Relaxed surfaces of C4Ta6Hf2Se8K (P-3m1)

Miller indices refer to the conventional cell with roughly a = 6.8 Å, c = 11.3 Å. A slab's termination, or an adsorbate's site, needn't be the most stable one. Unless it was free, the lattice is the bulk crystal's, which may come from another functional.

A (0001) slab with O added as an adsorbate (8 C, 4 Hf, 2 K, 1 O, 16 Se and 12 Ta atoms), relaxed in RPBE with the first 25 atoms held:
43
Lattice="6.8086 0 0 0 11.7928 0 0 0 27.2611" pbc="T T F"
K 0 11.782 6.915
Se 0 1.941 9.408
Se 1.755 4.948 9.405
Se 5.054 4.948 9.405
Se 3.404 7.789 9.404
Se 1.675 10.821 9.409
Se 5.133 10.821 9.409
Se 3.404 1.975 9.465
Se 0 7.854 9.472
Hf 0 3.948 11.123
Hf 3.404 9.811 11.125
Ta 1.705 0.99 11.236
Ta 5.104 0.99 11.236
Ta 3.404 3.947 11.238
Ta 1.709 6.872 11.238
Ta 5.099 6.872 11.238
Ta 0 9.82 11.237
C 0 0.002 12.371
C 1.702 2.948 12.381
C 5.106 2.948 12.381
C 0 5.898 12.39
C 3.404 5.894 12.391
C 1.702 8.845 12.381
C 5.106 8.845 12.381
C 3.404 11.791 12.371
Ta 6.805 1.946 13.524
Ta 1.698 4.885 13.53
Ta 5.113 4.904 13.518
Ta 3.417 7.879 13.527
Ta 1.695 10.817 13.519
Ta 5.114 10.826 13.525
Hf 3.406 1.951 13.644
Hf 6.784 7.891 13.636
Se 6.802 3.923 15.297
Se 1.73 6.857 15.308
Se 5.066 6.869 15.345
Se 3.402 9.844 15.286
Se 1.649 0.952 15.357
Se 5.158 0.954 15.362
Se 3.4 3.972 15.351
Se 0.002 9.906 15.356
O 1.892 6.728 17.025
K 3.925 5.717 18.108

A (0001) slab with O added as an adsorbate (8 C, 4 Hf, 2 K, 1 O, 16 Se and 12 Ta atoms), relaxed in RPBE with the first 25 atoms held:
43
Lattice="6.8086 0 0 0 11.7928 0 0 0 27.2611" pbc="T T F"
K 0 11.782 6.915
Se 0 1.941 9.408
Se 1.755 4.948 9.405
Se 5.054 4.948 9.405
Se 3.404 7.789 9.404
Se 1.675 10.821 9.409
Se 5.133 10.821 9.409
Se 3.404 1.975 9.465
Se 0 7.854 9.472
Hf 0 3.948 11.123
Hf 3.404 9.811 11.125
Ta 1.705 0.99 11.236
Ta 5.104 0.99 11.236
Ta 3.404 3.947 11.238
Ta 1.709 6.872 11.238
Ta 5.099 6.872 11.238
Ta 0 9.82 11.237
C 0 0.002 12.371
C 1.702 2.948 12.381
C 5.106 2.948 12.381
C 0 5.898 12.39
C 3.404 5.894 12.391
C 1.702 8.845 12.381
C 5.106 8.845 12.381
C 3.404 11.791 12.371
Ta 0 1.916 13.533
Ta 1.719 4.924 13.523
Ta 5.09 4.924 13.523
Ta 3.404 7.872 13.526
Ta 1.702 10.81 13.524
Ta 5.106 10.81 13.524
Hf 3.404 1.941 13.63
Hf 0 7.871 13.644
Se 3.404 3.944 15.327
Se 0 3.953 15.263
Se 3.404 9.836 15.291
Se 1.654 0.944 15.363
Se 5.154 0.944 15.363
Se 1.746 6.866 15.359
Se 5.062 6.866 15.359
Se 0 9.898 15.354
O 0 4.152 16.972
K 3.404 5.507 17.967

A (0001) slab (8 C, 4 Hf, 2 K, 16 Se and 12 Ta atoms), relaxed in RPBE with the first 25 atoms held:
42
Lattice="6.8086 0 0 0 11.7928 0 0 0 27.2611" pbc="T T F"
K 0 11.782 6.915
Se 0 1.941 9.408
Se 1.755 4.948 9.405
Se 5.054 4.948 9.405
Se 3.404 7.789 9.404
Se 1.675 10.821 9.409
Se 5.133 10.821 9.409
Se 3.404 1.975 9.465
Se 0 7.854 9.472
Hf 0 3.948 11.123
Hf 3.404 9.811 11.125
Ta 1.705 0.99 11.236
Ta 5.104 0.99 11.236
Ta 3.404 3.947 11.238
Ta 1.709 6.872 11.238
Ta 5.099 6.872 11.238
Ta 0 9.82 11.237
C 0 0.002 12.371
C 1.702 2.948 12.381
C 5.106 2.948 12.381
C 0 5.898 12.39
C 3.404 5.894 12.391
C 1.702 8.845 12.381
C 5.106 8.845 12.381
C 3.404 11.791 12.371
Ta 0 1.949 13.523
Ta 1.698 4.907 13.525
Ta 5.109 4.905 13.525
Ta 3.403 7.867 13.521
Ta 1.695 10.817 13.522
Ta 5.113 10.817 13.522
Hf 3.404 1.948 13.638
Hf 0 7.876 13.637
Se 0 3.925 15.295
Se 3.404 3.959 15.348
Se 3.404 9.838 15.286
Se 1.649 0.952 15.357
Se 5.159 0.952 15.357
Se 1.73 6.871 15.354
Se 5.079 6.872 15.351
Se 0 9.903 15.354
K 3.429 5.887 17.849
